Relaxed structures: amorphous SiO2/HfO2 with an oxide layer of 75% Mg and 25% Cs

Each slab has the added oxide between SiO2 below and HfO2 above. Learned potentials melted, quenched and relaxed it. DFT then relaxed only its middle, for up to 12 steps.

A slab (Cs2Hf24Mg6O103Si24), relaxed in r2SCAN:
159
Lattice="10.5 0 0 0 10.5 0 0 0 29" pbc="T T F"
O 4.816 9.271 5.372
O 5.303 1.534 5.498
O 2.946 6.941 5.595
O 7.318 10.379 5.583
O 1.127 8.597 5.686
O 5.71 4.229 5.799
Si 5.718 0.02 5.946
O 1.994 0.681 6.015
O 5.503 6.865 6.08
Si 4.252 7.87 6.088
O 0.053 6.23 6.162
O 3.381 3.003 6.346
O 7.854 5.862 6.298
Si 1.434 7.113 6.281
O 9.991 10.393 6.289
Si 5.011 2.874 6.38
O 0.699 2.908 6.455
Si 1.025 9.971 6.514
Si 8.499 0.38 6.595
O 8.59 2.023 6.573
Si 6.28 5.552 6.586
Si 2.096 2.129 6.771
Si 9.253 5.872 7.13
Si 9.8 2.844 7.303
O 5.594 0.103 7.569
O 3.852 8.416 7.555
O 9.397 4.352 7.669
O 5.571 2.79 7.925
O 1.685 7.072 7.9
O 1.512 9.627 8.044
O 8.112 10.235 8.038
O 6.005 5.307 8.187
O 2.183 1.842 8.376
O 9.069 6.907 8.394
Si 2.499 8.381 8.436
O 10.091 1.973 8.639
Si 6.66 10.375 8.751
Si 5.738 3.947 9.064
Si 0.991 1.819 9.479
O 6.069 9.053 9.525
Si 9.418 7.285 9.95
O 7.039 0.893 9.992
O 4.352 4.13 9.951
O 2.814 8.339 10.026
O 6.941 3.652 10.089
O 0.252 8.188 10.086
O 1.256 0.564 10.373
O 0.904 3.151 10.434
O 8.255 8.231 10.53
Si 6.729 8.51 10.909
O 9.598 6.067 11.02
Si 1.57 8.03 11.039
Si 7.627 0.57 11.49
O 1.626 6.48 11.549
O 6.059 7.21 11.541
Si 4.071 4.01 11.566
Si 6.748 3.397 11.677
Mg 0.414 0.078 11.921
O 6.668 9.803 11.943
O 5.23 2.933 12.007
Si 1.104 3.157 12.037
O 9.047 0.201 12.095
O 7.614 2.118 12.168
O 2.721 3.396 12.17
Si 0.209 5.98 12.246
Cs 3.854 0.286 12.268
O 4.449 5.391 12.312
O 1.436 8.989 12.329
O 7.041 4.801 12.422
Si 5.923 6.018 12.643
O 0.288 4.412 12.659
O 0.542 1.879 12.845
Mg 9.184 1.714 13.522
O 10.494 6.84 13.568
O 6.103 6.502 14.128
Mg 1.414 8.072 14.152
O 3.366 8.436 14.312
O 8.045 1.906 15.007
Mg 4.83 7.427 15.091
Cs 8.624 5.302 15.164
O 5.164 0.191 15.275
O 2.602 1.054 15.285
Hf 3.438 9.721 15.829
O 4.232 3.255 15.949
Hf 6.828 0.801 16.042
Si 2.823 2.433 16.033
O 1.47 3.355 16.102
O 1.394 8.76 16.078
O 7.961 9.636 16.1
O 4.565 8.307 16.732
O 6.521 2.341 17.589
O 2.959 2.188 17.731
Hf 4.82 3.545 17.884
O 6.366 4.914 17.895
O 2.856 10.011 17.929
O 10.007 10.37 17.908
O 9.98 4.633 17.978
O 3.042 4.853 17.974
Hf 1.03 8.978 17.981
Hf 8.233 9.148 17.952
O 6.464 10.346 17.996
Hf 1.338 3.727 18.06
O 9.698 7.715 18.239
Mg 8.042 3.81 18.318
Mg 5.134 8.868 18.468
O 6.958 7.755 18.568
O 1.491 7.293 19.041
O 1.041 2.192 19.321
Hf 3.018 0.866 19.4
O 8.349 2.223 19.428
Hf 10.09 6.101 19.386
Hf 6.49 1.163 19.455
O 4.726 2.196 19.465
Hf 3.061 6.14 19.527
Hf 6.31 6.153 19.471
O 4.589 7.332 19.507
Hf 9.943 0.993 19.559
O 1.227 4.914 19.94
O 8.231 5.241 19.886
O 1.216 10.154 19.941
O 8.244 10.151 19.921
O 4.722 4.815 19.963
O 4.707 10.217 19.955
O 2.976 0.847 21.584
O 6.472 0.844 21.585
O 9.976 0.843 21.59
O 2.978 6.097 21.591
O 6.474 6.093 21.594
O 9.973 6.093 21.594
O 2.971 3.57 21.786
O 6.472 3.569 21.785
O 9.977 3.566 21.785
O 2.972 8.822 21.789
O 6.474 8.816 21.784
O 9.973 8.817 21.781
Hf 1.223 4.682 22.078
Hf 4.722 4.684 22.079
Hf 8.225 4.683 22.076
Hf 1.222 9.933 22.07
Hf 4.725 9.931 22.072
Hf 8.223 9.932 22.071
Hf 2.973 2.094 23.171
Hf 6.471 2.096 23.169
Hf 9.974 2.097 23.172
Hf 2.973 7.347 23.175
Hf 6.474 7.345 23.176
Hf 9.974 7.349 23.173
O 1.231 0.801 23.544
O 4.725 0.801 23.543
O 8.216 0.804 23.541
O 1.23 6.054 23.547
O 8.225 6.053 23.549
O 1.222 3.241 23.604
O 4.719 3.241 23.599
O 8.225 3.243 23.596
O 4.724 6.05 23.553
O 1.219 8.494 23.598
O 4.725 8.491 23.597
O 8.224 8.495 23.597

A slab (Cs2Hf24Mg6O103Si24), relaxed in r2SCAN:
159
Lattice="10.5 0 0 0 10.5 0 0 0 29" pbc="T T F"
O 3.835 1.949 5.484
O 5.42 7.312 5.482
O 7.179 9.641 5.644
O 4.566 9.791 5.566
O 4.214 4.76 5.731
O 2.009 0.063 5.917
O 2.869 7.014 6.021
O 0.617 8.298 5.974
Si 5.799 8.831 6.048
O 9.753 10.49 5.975
Si 3.579 0.453 6.127
O 0.619 5.64 6.11
Si 4.319 6.324 6.226
O 7.817 1.751 6.333
Si 3.627 3.347 6.329
Si 8.202 0.136 6.456
O 2.006 3.444 6.507
Si 0.658 9.84 6.472
O 9.778 3.491 6.617
Si 1.352 7.005 6.57
Si 0.667 4.243 6.94
Si 8.435 2.931 7.317
O 5.976 8.555 7.642
O 3.978 0.544 7.705
O 4.425 3.103 7.725
O 7.401 4.099 7.84
O 4.625 6.351 7.829
O 0.725 9.852 8.081
O 8.092 10.269 8.05
O 1.272 7.04 8.203
O 0.771 4.534 8.538
Si 4.677 1.736 8.563
O 8.822 2.155 8.684
Si 5.634 7.336 8.655
O 6.238 1.427 8.887
Si 7.788 0.97 9.099
O 6.863 6.361 9.104
Si 1.101 8.478 9.104
Si 7.148 4.787 9.307
Si 0.881 5.741 9.767
O 3.759 1.794 9.883
O 4.984 8.031 9.919
O 2.456 8.941 9.859
O 8.579 4.851 9.963
O 0.22 7.465 10.08
O 6.039 4.059 10.294
O 2.414 5.932 10.339
O 8.07 0.686 10.664
Si 3.802 8.7 10.769
O 0.256 4.957 11.034
O 4.39 10.116 11.306
Si 3.803 1.149 11.359
Si 9.213 4.63 11.436
O 8.845 3.082 11.73
Si 5.425 3.837 11.813
Si 3.016 6.053 11.849
O 3.583 7.602 11.947
O 2.365 0.929 12.013
Si 8.717 1.512 11.96
O 4.118 4.827 11.987
O 10.257 0.999 12.065
O 4.835 2.227 12.089
Cs 9.489 8.433 12.44
O 8.689 5.609 12.551
Si 1.089 1.504 12.885
O 1.363 3.023 13.147
O 6.372 3.958 13.064
O 7.781 1.169 13.239
O 2.206 5.868 13.223
Mg 6.096 2.234 13.935
Mg 2.811 3.93 13.92
O 0.906 0.636 14.265
Mg 8.886 5.197 14.385
O 1.508 8.562 14.359
Cs 5.55 7.743 14.676
O 10.233 6.587 14.811
Mg 8 0.202 14.926
O 4.343 2.863 14.932
O 3.358 10.45 14.862
Si 1.801 10.002 14.99
O 9.6 3.591 15.092
Hf 1.697 6.663 15.12
O 8.344 8.857 15.097
O 6.23 0.932 15.583
O 2.749 4.952 15.624
O 7.953 6.022 15.986
Hf 4.23 1.12 16.193
Hf 9.238 7.607 16.238
O 9.056 1.187 16.31
O 3.059 7.617 16.312
Si 9.394 2.823 16.418
O 1.345 10.053 16.606
Hf 4.205 4.082 16.687
O 2.854 2.438 17.075
O 7.994 3.28 17.209
O 5.461 5.647 17.211
O 0.715 6.937 17.154
O 5.393 2.527 17.41
O 0.137 2.724 17.529
Hf 6.992 1.344 17.701
O 9.576 9.238 17.719
O 6.692 9.817 17.671
O 3.781 10.218 17.711
Hf 7.537 5.248 17.841
Hf 2.279 8.504 17.813
Hf 10.327 0.502 17.918
O 8.617 7.005 18.253
O 3.485 4.522 18.603
Hf 1.891 2.97 18.701
Mg 8.02 8.832 18.824
O 8.715 1.181 18.924
O 9.076 4.725 19.027
Hf 10.456 6.273 19.003
O 3.836 7.901 18.961
Hf 5.181 9.62 19.028
Hf 4.699 6.052 19.096
O 1.24 1.159 19.343
O 6.085 0.937 19.489
O 1.088 4.636 19.477
O 6.34 4.872 19.477
O 1.105 7.931 19.476
O 6.346 7.988 19.523
Mg 8.981 2.942 19.671
O 5.01 2.814 21.13
O 10.264 2.798 21.131
O 5.013 6.304 21.13
O 10.268 6.301 21.132
O 5.012 9.802 21.123
O 10.261 9.807 21.126
O 2.289 2.808 21.329
O 7.538 2.808 21.325
O 2.292 6.305 21.326
O 7.543 6.302 21.319
O 2.289 9.807 21.318
O 7.535 9.803 21.329
Hf 1.173 1.056 21.612
Hf 6.426 1.056 21.611
Hf 1.176 4.556 21.617
Hf 6.422 4.556 21.615
Hf 1.176 8.057 21.61
Hf 6.425 8.051 21.611
Hf 3.76 2.808 22.716
Hf 9.01 2.803 22.713
Hf 3.761 6.307 22.715
Hf 9.009 6.302 22.713
Hf 3.759 9.806 22.706
Hf 9.012 9.803 22.711
O 2.612 1.054 23.137
O 5.052 1.058 23.078
O 7.863 1.057 23.139
O 10.303 1.051 23.085
O 2.612 4.559 23.146
O 5.053 4.559 23.09
O 7.861 4.556 23.141
O 10.302 4.552 23.087
O 7.863 8.049 23.139
O 2.612 8.06 23.136
O 5.053 8.056 23.082
O 10.303 8.058 23.079

A slab (Cs2Hf24Mg6O103Si24), relaxed in r2SCAN:
159
Lattice="10.5 0 0 0 10.5 0 0 0 29" pbc="T T F"
O 3.696 0.195 5.457
O 1.957 2.213 5.494
O 0.95 10.071 5.543
O 6.264 9.827 5.657
O 7.103 7.134 5.83
O 8.821 9.131 5.84
Si 2.177 0.62 5.917
O 6.562 4.452 5.925
O 9.173 5.46 5.92
O 1.336 4.87 6.011
O 0.394 7.495 6.172
Si 5.102 0.3 6.313
O 3.919 3.954 6.269
Si 7.304 8.705 6.285
Si 10.387 9.056 6.328
O 5.554 1.892 6.433
Si 2.313 3.588 6.361
Si 7.601 5.665 6.367
Si 0.138 5.901 6.521
Si 5.445 3.518 6.727
O 2.238 0.575 7.525
O 4.855 10.169 7.797
O 2.057 3.175 7.908
O 6.982 8.707 7.898
O 10.259 9.547 7.87
O 7.612 5.646 7.989
O 0.058 5.784 8.136
O 5.776 3.847 8.317
Si 1.889 1.726 8.593
O 4.657 7.613 8.703
Si 5.565 8.991 8.663
O 0.335 1.472 8.989
Si 6.919 4.729 9.121
Si 10.296 10.442 9.199
O 2.089 6.731 9.304
O 7.953 3.46 9.536
Si 0.739 5.734 9.607
O 8.738 0.655 9.8
O 2.965 1.576 9.784
Si 3.62 6.842 9.767
O 6.356 1.501 10.199
Si 7.903 1.998 10.242
O 4.287 5.351 10.165
O 5.745 9.435 10.192
O 1.233 4.445 10.327
O 7.109 5.844 10.323
O 9.915 6.326 10.51
O 0.133 9.566 10.453
Si 5.909 0.24 11.124
Si 8.46 6.287 11.191
O 3.569 7.559 11.227
Si 3.224 1.676 11.349
Si 4.516 4.509 11.517
Mg 9.01 9.564 11.515
O 6.021 3.927 11.69
O 4.474 0.716 11.784
O 3.571 3.222 11.803
O 8.178 2.435 11.882
O 8.214 7.712 11.923
O 1.893 1.202 12.123
O 7.054 10.431 12.209
O 8.376 5.081 12.372
Si 7.431 3.762 12.5
Si 4.02 7.263 12.735
O 4.427 5.576 12.815
O 9.87 0.382 12.875
Cs 0.769 4.038 12.94
Si 0.939 0.383 13.157
O 5.125 8.269 13.19
O 1.415 9.329 13.29
Mg 6.986 8.06 13.419
Mg 8.155 0.806 13.655
O 2.803 7.231 13.816
O 7.003 3.493 14.049
Mg 5.517 4.914 14.464
Si 1.806 8.315 14.473
O 7.774 9.463 14.493
O 1.309 1.138 14.573
Cs 4.867 0.263 14.739
O 6.508 6.561 14.8
O 0.701 7.469 15.286
O 8.125 1.333 15.658
O 2.388 9.235 15.732
Mg 10.012 5.933 15.841
O 0.277 4.119 15.877
O 5.273 3.743 16.047
O 8.136 5.009 16.138
Si 7.337 6.446 16.177
Hf 7.261 3.071 16.269
O 8.551 7.524 16.28
Hf 8.394 9.65 16.266
Hf 1.526 0.61 16.432
O 10.394 9.844 16.598
Hf 1.273 8.112 17.326
O 3.166 1.575 17.431
O 6.074 1.628 17.382
O 0.474 6.265 17.516
O 6.33 6.563 17.473
O 0.271 1.682 17.603
Hf 0.733 3.68 17.641
O 6.899 9.495 17.601
O 3.175 7.338 17.765
Hf 4.628 3.09 17.895
O 2.672 4.242 18.039
Mg 5.132 8.099 18.108
O 6.928 3.825 18.194
O 1.874 9.915 18.247
O 10.302 8.591 18.837
Hf 6.473 0.436 18.94
O 9.917 4.369 18.899
O 4.757 9.751 19.058
Hf 10.36 0.143 19.152
Hf 6.564 5.481 19.242
Hf 3.222 5.882 19.173
Hf 3.211 0.493 19.278
O 8.463 0.8 19.35
O 4.768 4.488 19.323
Hf 10.086 6.292 19.305
O 4.844 1.763 19.66
O 8.191 6.691 19.74
O 4.988 6.899 19.73
O 1.498 6.725 19.843
O 1.393 1.374 19.854
O 3.14 0.336 21.393
O 6.645 0.337 21.393
O 10.143 0.336 21.394
O 3.147 5.587 21.393
O 6.649 5.586 21.39
O 10.145 5.585 21.392
O 3.148 2.864 21.593
O 6.65 2.865 21.59
O 10.148 2.864 21.592
O 3.147 8.115 21.588
O 6.646 8.114 21.585
O 10.148 8.114 21.588
Hf 1.397 1.752 21.879
Hf 4.9 1.754 21.878
Hf 8.398 1.752 21.88
Hf 1.397 7.003 21.875
Hf 4.896 7.003 21.873
Hf 8.397 7.002 21.872
Hf 3.149 4.338 22.98
Hf 6.65 4.341 22.978
Hf 10.148 4.338 22.98
Hf 3.146 9.59 22.978
Hf 6.646 9.587 22.977
Hf 10.145 9.589 22.978
O 4.894 0.385 23.35
O 1.398 5.633 23.348
O 4.9 5.635 23.347
O 1.394 0.384 23.352
O 8.395 0.385 23.354
O 1.397 3.192 23.407
O 4.901 3.194 23.404
O 8.398 3.195 23.404
O 8.397 5.638 23.351
O 1.396 8.443 23.4
O 4.897 8.443 23.401
O 8.394 8.444 23.397

A slab (Cs2Hf24Mg6O103Si24), relaxed in r2SCAN:
159
Lattice="10.5 0 0 0 10.5 0 0 0 29" pbc="T T F"
O 8.274 3.358 5.37
O 6.327 1.685 5.451
O 5.627 4.313 5.685
O 10.084 5.055 5.779
O 4.597 10.316 5.811
O 1.891 0.118 5.91
Si 6.782 3.162 5.942
O 0.167 2.249 6.084
Si 9.652 3.538 6.226
O 1.067 7.062 6.232
O 9.786 10.264 6.211
O 9.02 7.674 6.251
O 7.184 9.766 6.313
Si 5.993 0.391 6.379
O 3.303 5.57 6.526
O 3.271 8.268 6.451
Si 3.222 9.884 6.531
Si 0.534 0.724 6.614
Si 10.114 6.482 6.589
Si 8.67 9.215 6.742
Si 2.508 6.942 6.943
Si 4.653 4.762 6.951
O 6.888 3.154 7.57
O 4.352 3.371 7.787
O 9.363 3.619 7.809
O 5.704 0.952 7.903
O 5.41 5.811 7.917
O 3.261 10.345 8.083
O 0.81 0.624 8.243
O 9.987 6.098 8.181
Si 5.638 2.513 8.376
O 8.748 9.251 8.363
O 2.224 7.022 8.536
Si 9.175 4.836 8.848
O 6.569 7.898 8.861
Si 2.168 0.381 9.133
O 7.698 5.417 9.112
Si 6.348 6.304 9.117
Si 7.769 8.771 9.55
O 2.61 1.749 9.92
O 5.93 2.617 9.922
Si 2.054 6.837 10.107
O 9.614 4.285 10.265
O 2.052 9.775 10.327
O 7.071 9.992 10.344
O 5.561 6.127 10.526
O 8.673 7.912 10.548
O 2.813 5.427 10.567
O 0.639 7.018 10.797
O 3.294 7.691 10.853
Cs 9.769 1.394 11.268
Si 4.133 6.281 11.271
Si 2.841 2.102 11.538
Si 5.834 2.646 11.546
O 4.686 9.528 11.541
Mg 8.311 4.771 11.569
Si 9.755 7.394 11.651
Si 3.042 9.612 11.69
Si 6.19 10.081 11.72
O 4.246 2.929 11.807
O 6.167 1.151 12.117
O 6.869 3.679 12.148
O 1.725 3.019 12.192
O 2.93 0.668 12.272
O 9.132 6.199 12.461
Mg 2.416 4.756 12.584
O 10.176 8.663 12.588
O 4.084 5.823 12.752
O 7.019 9.209 12.805
O 2.266 8.858 12.91
Si 0.845 8.796 13.721
O 1.946 5.039 14.463
Si 6.968 9.215 14.453
Cs 6.159 5.373 14.674
O 0.93 7.462 14.677
O 0.493 10.061 14.665
O 7.147 0.285 14.876
O 5.678 8.359 14.869
Mg 2.428 3.365 15.231
Mg 5.368 1.068 15.34
Si 2.01 6.389 15.335
O 8.195 8.55 15.314
O 3.498 6.983 15.448
O 3.867 10.277 15.406
O 4.19 2.63 15.534
Mg 2.037 0.469 15.581
O 0.935 2.177 15.553
Mg 9.221 10.475 15.605
Hf 4.251 8.611 16.296
O 1.501 6.242 16.915
O 9.137 1.399 17.123
O 5.998 1.455 17.251
O 2.397 3.844 17.256
Hf 7.746 8.19 17.343
O 2.287 9.066 17.277
O 5.94 9.24 17.33
O 9.615 9.376 17.303
O 2.485 1.303 17.358
Hf 0.585 2.601 17.444
O 9.37 3.896 17.373
O 5.898 3.946 17.461
Hf 4.153 2.662 17.596
O 6.728 6.586 17.735
O 9.293 6.874 17.734
Hf 7.614 2.734 17.816
Hf 0.591 7.951 17.81
O 4.012 6.439 18.405
Hf 2.386 5.344 18.707
Hf 5.663 5.389 18.841
Hf 5.852 0.075 18.874
Hf 9.385 0.183 18.881
Hf 9.565 5.243 18.876
Hf 2.497 10.479 18.867
O 0.583 1.247 18.956
O 4.224 1.284 19.108
O 7.653 1.364 19.248
O 0.667 3.992 19.245
O 0.791 6.553 19.249
O 7.73 9.223 19.213
O 4.048 4.014 19.306
O 7.707 4.225 19.32
O 4.171 9.317 19.334
O 0.664 9.263 19.364
O 2.413 5.191 20.978
O 5.914 5.195 20.979
O 9.405 5.196 20.98
O 2.413 10.44 20.973
O 5.914 10.444 20.975
O 9.404 10.444 20.974
O 2.416 2.665 21.169
O 5.918 2.667 21.174
O 9.415 2.668 21.172
O 2.415 7.914 21.171
O 5.915 7.916 21.175
O 9.414 7.917 21.172
Hf 0.666 3.78 21.46
Hf 4.166 3.78 21.46
Hf 7.665 3.785 21.463
Hf 0.666 9.028 21.456
Hf 4.167 9.029 21.457
Hf 7.665 9.034 21.46
Hf 2.416 1.192 22.556
Hf 5.916 1.194 22.56
Hf 9.414 1.195 22.558
Hf 2.415 6.443 22.56
Hf 5.916 6.444 22.564
Hf 9.414 6.445 22.563
O 0.664 5.149 22.931
O 4.165 5.149 22.933
O 7.663 5.151 22.942
O 0.663 10.399 22.926
O 4.165 10.398 22.928
O 7.663 10.4 22.936
O 0.667 2.34 22.985
O 4.165 2.339 22.986
O 7.666 2.342 22.986
O 0.666 7.591 22.986
O 4.165 7.591 22.988
O 7.667 7.593 22.989

A slab (Cs2Hf24Mg6O103Si24), relaxed in r2SCAN:
159
Lattice="10.5 0 0 0 10.5 0 0 0 29" pbc="T T F"
O 10.432 10.447 5.21
O 2.629 0.649 5.311
O 0.204 5.222 5.309
O 7.85 9.579 5.334
O 2.8 4.302 5.428
O 0.784 2.546 5.489
O 5.471 4.987 5.54
O 8.093 5.905 5.499
O 6.049 7.687 5.693
O 9.876 7.841 5.662
O 5.212 10.276 5.707
Si 1.084 0.961 5.792
Si 1.238 4.073 5.89
Si 9.383 9.387 5.904
O 4.524 2.376 6.024
Si 6.55 6.152 6.006
Si 9.622 6.257 6.009
Si 4.257 4.004 6.123
Si 6.425 9.243 6.091
Si 4.026 0.804 6.18
O 1.032 0.646 7.38
O 1.184 4.244 7.501
O 9.28 9.691 7.509
O 6.723 6.075 7.601
O 9.85 6.064 7.628
O 3.598 0.367 7.713
O 4.113 4.438 7.681
O 6.734 9.429 7.694
Si 2.177 0.593 8.502
O 7.815 1.216 8.547
Si 0.467 5.274 8.521
Si 8.024 10.09 8.457
O 5.628 2.714 8.827
Si 4.686 4.035 9.108
Si 7.083 5.425 9.1
O 7.762 3.883 9.23
O 1.199 6.479 9.331
Si 7.088 2.38 9.418
O 2.295 1.859 9.467
O 2.004 9.852 9.54
O 10.498 4.225 9.652
O 5.566 5.247 9.658
O 8.349 9.564 9.921
Cs 4.757 8.155 10.026
O 3.442 4.016 10.111
O 7.774 6.36 10.152
Si 2.871 2.659 10.764
O 6.824 1.744 10.904
Si 0.788 6.893 10.866
O 9.859 7.711 11
Si 1.682 9.626 11.133
Si 0.27 4.008 11.244
Si 9.298 9.269 11.204
O 1.855 8.011 11.29
O 0.136 10.147 11.354
O 4.136 1.96 11.49
O 1.57 3.071 11.619
O 0.694 5.547 11.738
O 9.499 3.421 11.947
Mg 8.089 7.139 11.85
Si 5.671 2.259 12.047
Mg 7.816 4.216 12.117
O 5.987 3.793 12.178
O 2.677 10.288 12.178
O 8.237 9.101 12.398
O 5.096 9.318 12.742
O 8.183 5.812 13.135
O 5.901 1.39 13.407
Si 3.671 9.643 13.389
Mg 6.738 10.053 13.399
O 2.939 8.278 13.809
O 5.867 5.856 14.314
O 0.557 7.379 14.507
Cs 0.523 4.17 14.567
Si 7.448 5.752 14.582
O 3.634 0.123 14.696
O 3.514 3.273 14.918
Si 2.073 7.578 14.96
Hf 4.778 1.77 15.273
O 7.727 7.245 15.319
O 7.016 9.719 15.34
O 8.172 4.586 15.416
O 2.842 6.213 15.413
O 5.942 3.369 15.488
Hf 4.559 4.941 15.505
Mg 9.688 7.904 15.714
Si 6.595 8.289 15.976
O 5.075 7.989 16.324
O 2.058 8.47 16.397
O 6.217 1.284 16.888
O 9.565 9.485 16.872
Hf 7.357 3.406 16.979
O 1.171 1.429 17.098
O 3.673 1.576 17.072
O 6.159 5.313 17.103
Hf 2.425 10.275 17.221
O 3.688 4.611 17.317
O 1.153 4.779 17.337
O 9.74 6.848 17.328
O 8.768 1.811 17.483
Mg 2.361 6.406 17.467
Hf 7.815 10.462 17.452
O 7.146 8.393 17.561
Hf 2.306 3.14 17.701
Mg 7.788 6.389 17.993
O 8.561 4.503 18.16
O 3.962 9.953 18.395
O 6.126 3.191 18.645
O 3.894 6.795 18.623
Hf 5.167 8.256 18.556
Hf 10.345 1.218 18.665
Hf 5.033 1.5 18.734
Hf 10.269 5.256 18.738
Hf 5.027 5.001 18.822
Hf 10.057 8.337 18.756
O 1.202 10.072 18.899
O 1.147 6.901 19.077
O 6.433 10.459 19.097
O 0.817 3.033 19.163
O 9.015 10.202 19.16
O 3.55 2.997 19.266
O 6.34 6.63 19.316
O 8.98 6.873 19.643
O 5.237 8.599 20.599
O 0.055 1.288 20.801
O 0.162 4.951 20.776
O 5.309 4.97 20.829
O 5.402 1.497 20.929
O 2.667 5.001 20.931
O 0.118 8.525 20.864
O 2.59 8.463 20.872
O 2.607 1.345 21.017
Hf 1.767 3.208 21.159
O 7.862 4.701 21.221
Hf 1.56 6.663 21.177
Hf 1.479 10.159 21.241
Hf 6.594 10.157 21.165
Hf 6.803 6.528 21.348
O 7.838 8.553 21.392
O 7.913 1.069 21.817
Hf 6.714 3.006 22.307
Hf 4.077 8.436 22.286
Hf 9.441 4.887 22.405
Hf 4.197 5.136 22.44
Hf 9.499 8.228 22.442
Hf 4.129 1.249 22.538
Hf 9.674 1.549 22.538
O 3.353 3.213 22.609
O 0.438 3.212 22.684
O 0.247 6.639 22.747
O 5.426 6.965 22.722
O 5.372 9.972 22.734
O 2.934 6.753 22.775
O 2.823 10.096 22.848
O 8.307 6.579 22.865
O 10.345 10.124 22.89
O 8.525 3.159 23.247
O 5.885 4.492 23.226
O 5.655 1.94 23.546

A slab (Cs2Hf24Mg6O103Si24), relaxed in r2SCAN:
159
Lattice="10.5 0 0 0 10.5 0 0 0 29" pbc="T T F"
O 8.019 7.15 5.346
O 6.321 9.27 5.452
O 5.318 6.712 5.598
O 4.869 4.063 5.739
O 8.17 0.663 5.802
Si 6.573 7.713 5.924
O 5.598 1.404 5.973
O 0.346 6.641 5.994
Si 6.651 0.181 6.238
O 3.066 2.214 6.152
O 2.818 5.676 6.245
Si 4.449 5.534 6.339
O 0.367 1.914 6.39
Si 9.285 6.987 6.385
Si 4.62 2.615 6.471
O 8.524 3.012 6.571
Si 9.27 1.555 6.667
O 1.88 10.378 6.717
Si 1.857 1.486 6.949
Si 1.638 6.504 6.995
O 9.398 8.479 7.037
O 8.886 5.684 7.267
O 2.342 7.92 7.315
O 6.735 7.722 7.544
Si 8.494 4.187 7.683
O 6.513 10.289 7.837
O 4.791 5.529 7.934
O 9.37 0.597 7.99
Si 1.972 9.331 7.95
O 4.869 2.918 8.073
Si 9.541 9.507 8.293
O 7.057 4.287 8.384
O 2.27 1.735 8.537
O 1.124 5.967 8.462
O 9.59 3.572 8.711
Si 5.484 4.293 8.728
Si 6.81 8.898 8.654
O 0.569 9.319 8.786
O 3.149 9.835 8.942
O 8.345 8.983 9.264
Si 3.045 0.789 9.639
O 5.749 8.868 9.843
O 4.591 0.954 10.081
Si 1.349 6.034 10.069
Si 9.93 3.831 10.309
O 5.113 4.273 10.297
O 2.711 5.248 10.361
O 10.477 5.328 10.603
Si 5.509 10.266 10.729
O 1.471 7.462 10.822
O 0.498 2.792 10.879
O 6.933 0.362 11.013
O 2.142 0.828 10.963
O 8.541 3.7 11.207
Si 3.805 4.483 11.264
O 3.057 3.139 11.746
Si 1.73 2.17 11.797
Mg 7.69 1.745 11.956
O 4.739 9.629 12.005
Cs 8.161 8.386 12.179
O 6.882 5.691 12.299
Si 1.39 7.862 12.414
O 4.272 5.359 12.538
Si 7.802 4.365 12.567
O 0.449 9.101 12.667
O 6.884 3.12 13.019
O 2.862 8.172 13.161
O 8.723 0.851 13.271
O 1.288 1.792 13.257
O 1.03 6.56 13.322
Si 4.363 8.793 13.311
Si 5.594 5.85 13.373
Mg 0.161 0.279 13.543
O 5.405 7.502 13.6
O 8.789 4.648 13.812
Mg 10.12 5.844 14.383
O 4.494 9.67 14.629
O 5.895 5.062 14.707
Si 8.331 0.436 14.79
Mg 7.109 3.547 14.966
Mg 2.069 7.32 15.012
O 7.326 9.681 14.993
O 9.797 10.354 15.271
O 7.654 1.708 15.638
O 0.161 7.038 15.81
Cs 3.416 1.864 15.949
Hf 5.709 8.629 15.939
O 3.683 7.433 16.061
O 7.426 7.467 16.263
Mg 9.105 8.704 16.263
O 5.754 10.218 17.312
O 1.073 2.925 17.415
O 2.042 5.358 17.564
O 1.672 0.178 17.707
Hf 7.173 1.194 17.666
O 8.901 5.28 17.652
O 8.88 10.399 17.652
O 5.385 5.424 17.835
Hf 0.267 6.411 17.762
O 5.445 7.826 17.788
O 6.077 2.734 17.99
Hf 3.611 6.71 17.996
Hf 0.11 1.387 18.145
Hf 7.159 6.554 18.064
O 8.731 2.406 18.215
O 1.607 7.81 18.244
O 9.347 7.825 18.172
O 3.566 2.885 19.012
Hf 1.894 3.87 19.09
Hf 5.178 4.004 19.24
Hf 5.374 9.306 19.25
Hf 2.095 9.514 19.227
Hf 9.075 4.038 19.278
Hf 8.761 9.309 19.335
O 3.712 8.141 19.435
O 7.146 8.035 19.507
O 7.121 0.181 19.634
O 0.188 5.34 19.625
O 3.79 0.086 19.729
O 0.259 2.679 19.74
O 7.241 5.047 19.694
O 3.59 5.365 19.723
O 0.119 10.335 19.738
O 1.927 4.142 21.383
O 5.422 4.144 21.385
O 8.932 4.146 21.385
O 1.922 9.393 21.377
O 5.432 9.394 21.378
O 8.927 9.396 21.378
O 1.931 1.421 21.566
O 5.425 1.422 21.571
O 8.928 1.421 21.571
O 1.928 6.668 21.575
O 5.427 6.67 21.573
O 8.925 6.67 21.573
Hf 0.179 0.302 21.858
Hf 3.677 0.304 21.856
Hf 7.177 0.305 21.859
Hf 0.176 5.552 21.868
Hf 3.677 5.551 21.868
Hf 7.176 5.554 21.865
Hf 1.929 2.886 22.964
Hf 5.426 2.887 22.966
Hf 8.93 2.887 22.964
Hf 1.927 8.137 22.962
Hf 5.428 8.139 22.962
Hf 8.927 8.142 22.962
O 0.181 4.18 23.342
O 3.673 4.178 23.341
O 7.177 4.18 23.336
O 0.176 9.431 23.333
O 3.675 9.428 23.324
O 7.179 9.434 23.334
O 0.181 1.737 23.384
O 3.677 1.734 23.391
O 7.177 1.74 23.387
O 0.175 6.99 23.39
O 3.679 6.988 23.394
O 7.176 6.991 23.391
